Relaxed structures: Fm-3m RbCl(100) on Ia-3 Lu2O3(100)

5 cells of RbCl(100) on 1 of Lu2O3(100), with [031] along [001]; the film is strained by −1.2% and −1.2% in the plane and +0.5% along its normal. The learned potential PET-MAD placed the film on the substrate, for up to three pairs of terminations. DFT then relaxed up to 6 Å on each side of the interface, with the rest of the substrate held and the rest of the film rigid, and the same atoms of each slab alone.

The interface (30 Cl, 64 Lu, 96 O and 30 Rb atoms), relaxed in r2SCAN+rVV10:
220
Lattice="10.2395 0 0 0 10.2395 0 0 0 53.76" pbc="T T F"
O 8.641 6.395 6.693
Lu 4.771 7.437 7.898
Lu 9.754 7.615 7.9
Lu 7.916 5.096 8.149
Lu 2.535 0.127 8.235
O 1.357 8.552 8.63
O 6.37 6.756 8.849
O 3.85 1.578 8.869
O 9.248 3.618 8.908
O 3.634 6.191 8.957
O 4.071 9.027 8.993
O 8.786 9.011 8.983
O 6.956 0.855 9.121
O 6.459 3.995 9.338
O 1.242 1.13 9.43
O 9.104 6.34 9.465
Lu 5.287 0.431 10.123
Lu 7.758 2.461 10.083
Lu 5.215 5.334 10.311
Lu 2.547 7.615 10.297
Lu 7.63 7.798 10.337
Lu 10.178 9.929 10.302
Lu 2.668 2.428 10.394
Lu 10.121 4.731 10.448
O 1.131 6.339 11.303
O 9.194 1.216 11.387
O 4.031 3.875 11.355
O 6.14 9.032 11.35
O 1.57 9.105 11.611
O 3.576 1.097 11.686
O 1.256 3.55 11.681
O 8.688 4.011 11.731
O 6.685 6.244 11.671
O 6.373 1.624 11.758
O 3.877 6.683 11.773
O 8.98 8.693 11.822
Lu 7.64 0.053 12.552
Lu 2.584 5.116 12.563
Lu 4.822 2.536 12.903
Lu 9.899 2.548 12.911
Lu 0.331 7.689 12.895
Lu 5.445 7.681 12.894
Lu 7.667 5.125 13.25
Lu 2.564 10.225 13.23
O 1.23 1.562 14.036
O 6.349 3.558 14.036
O 9.01 6.682 14.036
O 3.89 8.678 14.036
O 8.678 1.11 14.156
O 3.558 4.01 14.156
O 1.562 6.229 14.156
O 6.682 9.13 14.156
O 4.01 1.23 14.488
O 9.13 3.89 14.488
O 6.229 6.349 14.488
O 1.11 9.01 14.488
Lu 0 0.339 15.486
Lu 2.56 2.56 15.486
Lu 7.68 2.56 15.486
Lu 5.12 4.78 15.486
Lu 0 5.459 15.486
Lu 2.56 7.68 15.486
Lu 7.68 7.68 15.486
Lu 5.12 9.9 15.486
O 6.229 1.23 16.484
O 1.11 3.89 16.484
O 4.01 6.349 16.484
O 9.13 9.01 16.484
O 1.562 1.11 16.816
O 6.682 4.01 16.816
O 8.678 6.229 16.816
O 3.558 9.13 16.816
O 9.01 1.562 16.936
O 3.89 3.558 16.936
O 1.23 6.682 16.936
O 6.349 8.678 16.936
Lu 7.68 0 17.707
Lu 2.56 5.12 17.707
Lu 0.339 2.56 18.046
Lu 5.459 2.56 18.046
Lu 4.78 7.68 18.046
Lu 9.9 7.68 18.046
Lu 2.56 0 18.386
Lu 7.68 5.12 18.386
O 3.89 1.562 19.156
O 9.01 3.558 19.156
O 6.349 6.682 19.156
O 1.23 8.678 19.156
O 6.682 1.11 19.276
O 1.562 4.01 19.276
O 3.558 6.229 19.276
O 8.678 9.13 19.276
O 1.11 1.23 19.608
O 6.229 3.89 19.608
O 9.13 6.349 19.608
O 4.01 9.01 19.608
Lu 5.12 0.339 20.606
Lu 2.56 2.56 20.606
Lu 7.68 2.56 20.606
Lu 0 4.78 20.606
Lu 5.12 5.459 20.606
Lu 2.56 7.68 20.606
Lu 7.68 7.68 20.606
Lu 0 9.9 20.606
O 9.13 1.23 21.604
O 4.01 3.89 21.604
O 1.11 6.349 21.604
O 6.229 9.01 21.604
O 3.558 1.11 21.936
O 8.678 4.01 21.936
O 6.682 6.229 21.936
O 1.562 9.13 21.936
O 6.349 1.562 22.056
O 1.23 3.558 22.056
O 3.89 6.682 22.056
O 9.01 8.678 22.056
Lu 7.669 0.024 22.818
Lu 2.577 5.103 22.812
Lu 4.774 2.553 23.183
Lu 9.898 2.564 23.169
Lu 0.35 7.693 23.16
Lu 5.432 7.699 23.16
Lu 7.66 5.13 23.523
Lu 2.584 10.213 23.513
O 1.248 1.55 24.242
O 6.339 3.584 24.254
O 1.576 6.228 24.328
O 3.878 8.642 24.293
O 8.659 1.145 24.421
O 3.543 3.979 24.418
O 9.012 6.686 24.398
O 6.651 9.164 24.36
O 4.035 1.206 24.724
O 9.104 3.901 24.732
O 6.22 6.39 24.733
O 1.082 9.011 24.699
Lu 0.145 5.454 25.581
Lu 7.62 7.878 25.629
Lu 0.023 0.314 25.664
Lu 7.647 2.614 25.729
Lu 5.051 4.882 25.727
Lu 2.589 2.465 25.753
Lu 2.576 7.689 25.839
Lu 4.984 9.844 25.877
O 1.137 3.859 26.589
O 8.994 9.186 26.661
O 6.204 1.251 26.841
O 3.784 6.18 26.754
O 1.418 1.148 27.024
O 6.608 4.067 26.972
O 3.438 9.141 27.013
O 1.015 6.627 27.112
O 6.402 8.704 27.106
O 3.793 3.437 27.376
O 8.802 1.776 27.462
Lu 2.279 5.136 27.93
Lu 7.642 10.172 27.868
Lu 5.549 2.79 28.145
Lu 0.403 2.511 28.169
Rb 1.299 9.03 28.741
Rb 5.027 7.653 29.037
O 1.023 4.115 29.292
Cl 5.417 0.837 29.962
Rb 9.508 5.967 30.096
Cl 8.284 9.039 30.176
Cl 6.131 4.387 30.269
Cl 2.537 6.527 30.433
Cl 0.763 1.224 30.581
Rb 3.059 3.318 30.904
Rb 8.106 2.049 31.11
Cl 9.472 5.17 33.386
Rb 4.359 0.124 33.724
Rb 2.345 6.378 33.745
Rb 8.475 8.393 33.67
Rb 6.367 4.378 33.849
Rb 0.36 2.13 33.925
Cl 5.428 7.383 33.885
Cl 7.423 1.252 33.978
Cl 3.365 3.241 33.985
Cl 1.293 9.353 33.954
Cl 4.379 0.174 37.127
Rb 7.451 1.198 37.127
Cl 0.283 2.222 37.127
Rb 3.355 3.246 37.127
Cl 6.427 4.27 37.127
Rb 9.499 5.294 37.127
Cl 2.331 6.318 37.127
Rb 5.403 7.342 37.127
Cl 8.475 8.366 37.127
Rb 1.307 9.39 37.127
Rb 4.379 0.174 40.42
Cl 7.451 1.198 40.42
Rb 0.283 2.222 40.42
Cl 3.355 3.246 40.42
Rb 6.427 4.27 40.42
Cl 9.499 5.294 40.42
Rb 2.331 6.318 40.42
Cl 5.403 7.342 40.42
Rb 8.475 8.366 40.42
Cl 1.307 9.39 40.42
Cl 4.386 0.17 43.723
Rb 7.461 1.194 43.712
Cl 0.29 2.218 43.723
Rb 3.365 3.241 43.712
Cl 6.434 4.266 43.723
Rb 9.509 5.289 43.712
Cl 2.338 6.314 43.723
Rb 5.413 7.337 43.712
Cl 8.482 8.361 43.723
Rb 1.317 9.385 43.712
Rb 4.381 0.175 46.979
Cl 7.452 1.198 46.982
Rb 0.285 2.223 46.979
Cl 3.356 3.246 46.982
Rb 6.429 4.271 46.979
Cl 9.5 5.294 46.982
Rb 2.333 6.318 46.979
Cl 5.404 7.342 46.982
Rb 8.477 8.366 46.979
Cl 1.308 9.389 46.982

The strained slab of Fm-3m RbCl(100) alone (30 Cl and 30 Rb atoms), relaxed in r2SCAN+rVV10:
60
Lattice="10.2395 0 0 0 10.2395 0 0 0 30.24" pbc="T T F"
Cl 4.37 0.182 6.915
Rb 7.445 1.207 6.919
Cl 0.273 2.234 6.92
Rb 3.344 3.257 6.918
Cl 6.413 4.283 6.916
Rb 9.491 5.305 6.927
Cl 2.321 6.33 6.928
Rb 5.397 7.354 6.917
Cl 8.472 8.37 6.908
Rb 1.303 9.404 6.905
Rb 4.374 0.176 10.182
Cl 7.446 1.207 10.178
Rb 0.279 2.234 10.19
Cl 3.348 3.251 10.178
Rb 6.426 4.279 10.186
Cl 9.49 5.306 10.179
Rb 2.323 6.325 10.182
Cl 5.391 7.348 10.173
Rb 8.48 8.377 10.177
Cl 1.304 9.403 10.173
Cl 4.373 0.175 13.48
Rb 7.445 1.199 13.48
Cl 0.277 2.223 13.48
Rb 3.349 3.247 13.48
Cl 6.421 4.271 13.48
Rb 9.493 5.295 13.48
Cl 2.325 6.319 13.48
Rb 5.397 7.343 13.48
Cl 8.469 8.367 13.48
Rb 1.301 9.391 13.48
Rb 4.373 0.175 16.773
Cl 7.445 1.199 16.773
Rb 0.277 2.223 16.773
Cl 3.349 3.247 16.773
Rb 6.421 4.271 16.773
Cl 9.493 5.295 16.773
Rb 2.325 6.319 16.773
Cl 5.397 7.343 16.773
Rb 8.469 8.367 16.773
Cl 1.301 9.391 16.773
Cl 4.38 0.171 20.076
Rb 7.455 1.195 20.065
Cl 0.284 2.219 20.076
Rb 3.359 3.243 20.065
Cl 6.428 4.267 20.076
Rb 9.503 5.29 20.065
Cl 2.332 6.315 20.076
Rb 5.407 7.338 20.065
Cl 8.476 8.363 20.076
Rb 1.312 9.386 20.065
Rb 4.375 0.176 23.332
Cl 7.446 1.199 23.335
Rb 0.28 2.224 23.332
Cl 3.35 3.247 23.335
Rb 6.423 4.272 23.332
Cl 9.494 5.295 23.335
Rb 2.328 6.32 23.332
Cl 5.398 7.343 23.335
Rb 8.471 8.367 23.332
Cl 1.302 9.391 23.335

The interface (30 Cl, 64 Lu, 96 O and 30 Rb atoms), relaxed in r2SCAN+rVV10:
220
Lattice="10.2395 0 0 0 10.2395 0 0 0 56" pbc="T T F"
O 6.517 3.846 7.397
O 8.832 6.405 7.394
Lu 7.676 5.127 8.537
Lu 5.659 2.553 8.63
Lu 9.704 7.688 8.633
Lu 2.559 0.004 9.023
O 3.798 1.747 9.418
O 1.325 8.504 9.418
O 6.686 1.093 9.707
O 9.054 3.707 9.691
O 6.299 6.54 9.688
O 8.674 9.147 9.705
O 1.27 1.055 10.198
O 6.228 3.75 10.236
O 9.127 6.491 10.234
O 3.849 9.192 10.198
Lu 7.818 2.479 10.93
Lu 7.538 7.766 10.928
Lu 5.226 0.359 11.039
Lu 10.132 9.886 11.039
Lu 2.593 2.447 11.124
Lu 2.527 7.798 11.125
Lu 9.99 4.841 11.156
Lu 5.369 5.402 11.156
O 9.189 1.201 12.121
O 3.978 3.891 12.075
O 1.143 6.353 12.075
O 6.17 9.043 12.121
O 3.575 1.12 12.404
O 1.203 3.571 12.371
O 3.92 6.671 12.37
O 1.545 9.122 12.404
O 8.62 3.979 12.486
O 6.742 6.266 12.484
O 6.389 1.565 12.551
O 8.974 8.679 12.55
Lu 7.679 0.001 13.333
Lu 2.561 5.123 13.262
Lu 4.814 2.562 13.642
Lu 0.304 7.681 13.642
Lu 5.458 7.688 13.649
Lu 9.9 2.554 13.65
Lu 2.559 0 13.997
Lu 7.678 5.121 14.037
O 1.23 1.562 14.785
O 6.349 3.558 14.785
O 9.01 6.682 14.785
O 3.89 8.678 14.785
O 8.678 1.11 14.905
O 3.558 4.01 14.905
O 1.562 6.229 14.905
O 6.682 9.13 14.905
O 4.01 1.23 15.237
O 9.13 3.89 15.237
O 6.229 6.349 15.237
O 1.11 9.01 15.237
Lu 0 0.339 16.235
Lu 2.56 2.56 16.235
Lu 7.68 2.56 16.235
Lu 5.12 4.78 16.235
Lu 0 5.459 16.235
Lu 2.56 7.68 16.235
Lu 7.68 7.68 16.235
Lu 5.12 9.9 16.235
O 6.229 1.23 17.233
O 1.11 3.89 17.233
O 4.01 6.349 17.233
O 9.13 9.01 17.233
O 1.562 1.11 17.565
O 6.682 4.01 17.565
O 8.678 6.229 17.565
O 3.558 9.13 17.565
O 9.01 1.562 17.685
O 3.89 3.558 17.685
O 1.23 6.682 17.685
O 6.349 8.678 17.685
Lu 7.68 0 18.455
Lu 2.56 5.12 18.455
Lu 0.339 2.56 18.795
Lu 5.459 2.56 18.795
Lu 4.78 7.68 18.795
Lu 9.9 7.68 18.795
Lu 2.56 0 19.134
Lu 7.68 5.12 19.134
O 3.89 1.562 19.904
O 9.01 3.558 19.904
O 6.349 6.682 19.904
O 1.23 8.678 19.904
O 6.682 1.11 20.025
O 1.562 4.01 20.025
O 3.558 6.229 20.025
O 8.678 9.13 20.025
O 1.11 1.23 20.357
O 6.229 3.89 20.357
O 9.13 6.349 20.357
O 4.01 9.01 20.357
Lu 5.12 0.339 21.355
Lu 2.56 2.56 21.355
Lu 7.68 2.56 21.355
Lu 0 4.78 21.355
Lu 5.12 5.459 21.355
Lu 2.56 7.68 21.355
Lu 7.68 7.68 21.355
Lu 0 9.9 21.355
O 9.13 1.23 22.353
O 4.01 3.89 22.353
O 1.11 6.349 22.353
O 6.229 9.01 22.353
O 3.558 1.11 22.685
O 8.678 4.01 22.685
O 6.682 6.229 22.685
O 1.562 9.13 22.685
O 6.349 1.562 22.805
O 1.23 3.558 22.805
O 3.89 6.682 22.805
O 9.01 8.678 22.805
Lu 2.557 5.123 23.522
Lu 7.68 10.236 23.538
Lu 4.773 2.549 23.916
Lu 9.925 2.56 23.924
Lu 0.348 7.696 23.932
Lu 5.437 7.684 23.921
Lu 7.692 5.13 24.316
Lu 2.563 10.231 24.26
O 1.246 1.551 25.023
O 3.872 8.67 25.031
O 8.696 1.079 25.114
O 3.505 3.994 25.07
O 1.618 6.255 25.089
O 6.669 9.153 25.124
O 6.311 3.603 25.153
O 9.052 6.668 25.201
O 4.054 1.2 25.441
O 9.092 3.878 25.497
O 6.282 6.377 25.484
O 1.072 9.03 25.463
Lu 7.673 2.373 26.361
Lu 4.897 4.868 26.36
Lu 0.243 5.413 26.399
Lu 7.64 7.862 26.409
Lu 0.057 0.355 26.53
Lu 2.648 2.494 26.529
Lu 5.055 9.869 26.537
Lu 2.497 7.742 26.585
O 1.158 3.811 27.345
O 6.371 1.069 27.424
O 3.999 6.457 27.379
O 8.994 9.143 27.466
O 1.558 1.153 27.838
O 4.015 3.607 27.774
O 3.536 9.139 27.842
O 8.973 1.731 27.883
O 1.211 6.552 27.879
O 6.326 8.525 27.94
Lu 7.69 0.024 28.638
Lu 2.709 5.042 28.763
Lu 0.498 2.518 28.929
Lu 4.558 7.837 29.092
Rb 3.835 1.546 30.065
O 1.745 3.677 30.062
O 3.898 6.146 30.071
Rb 0.363 8.019 30.05
Cl 9.59 0.753 30.676
Cl 6.406 9.55 30.825
Cl 3.142 8.825 31.4
Cl 9.037 5.755 31.938
Rb 2.19 5.229 32.21
Rb 5.825 6.528 32.151
Rb 7.901 2.8 32.33
Cl 4.921 3.478 32.435
Rb 2.815 8.183 35.241
Rb 9.024 6.08 35.327
Cl 1.855 5.037 35.444
Cl 5.878 7.018 35.362
Rb 6.925 10.086 35.438
Rb 0.92 1.902 35.465
Cl 8.075 2.924 35.467
Rb 4.918 3.9 35.545
Cl 9.992 9.149 35.461
Cl 3.921 0.875 35.571
Rb 3.889 0.909 38.719
Cl 0.817 1.933 38.719
Rb 7.985 2.957 38.719
Cl 4.913 3.981 38.719
Rb 1.841 5.005 38.719
Cl 9.009 6.029 38.719
Rb 5.937 7.053 38.719
Cl 2.865 8.077 38.719
Rb 10.033 9.101 38.719
Cl 6.961 10.125 38.719
Cl 3.889 0.909 42.012
Rb 0.817 1.933 42.012
Cl 7.985 2.957 42.012
Rb 4.913 3.981 42.012
Cl 1.841 5.005 42.012
Rb 9.009 6.029 42.012
Cl 5.937 7.053 42.012
Rb 2.865 8.077 42.012
Cl 10.033 9.101 42.012
Rb 6.961 10.125 42.012
Rb 3.899 0.914 45.304
Cl 0.824 1.938 45.316
Rb 7.995 2.962 45.304
Cl 4.92 3.985 45.316
Rb 1.851 5.01 45.304
Cl 9.016 6.033 45.316
Rb 5.947 7.058 45.304
Cl 2.872 8.081 45.316
Rb 10.043 9.105 45.304
Cl 6.968 10.129 45.316
Cl 3.89 0.909 48.575
Rb 0.82 1.933 48.571
Cl 7.986 2.957 48.575
Rb 4.915 3.981 48.571
Cl 1.842 5.005 48.575
Rb 9.011 6.029 48.571
Cl 5.938 7.053 48.575
Rb 2.868 8.076 48.571
Cl 10.034 9.101 48.575
Rb 6.963 10.124 48.571
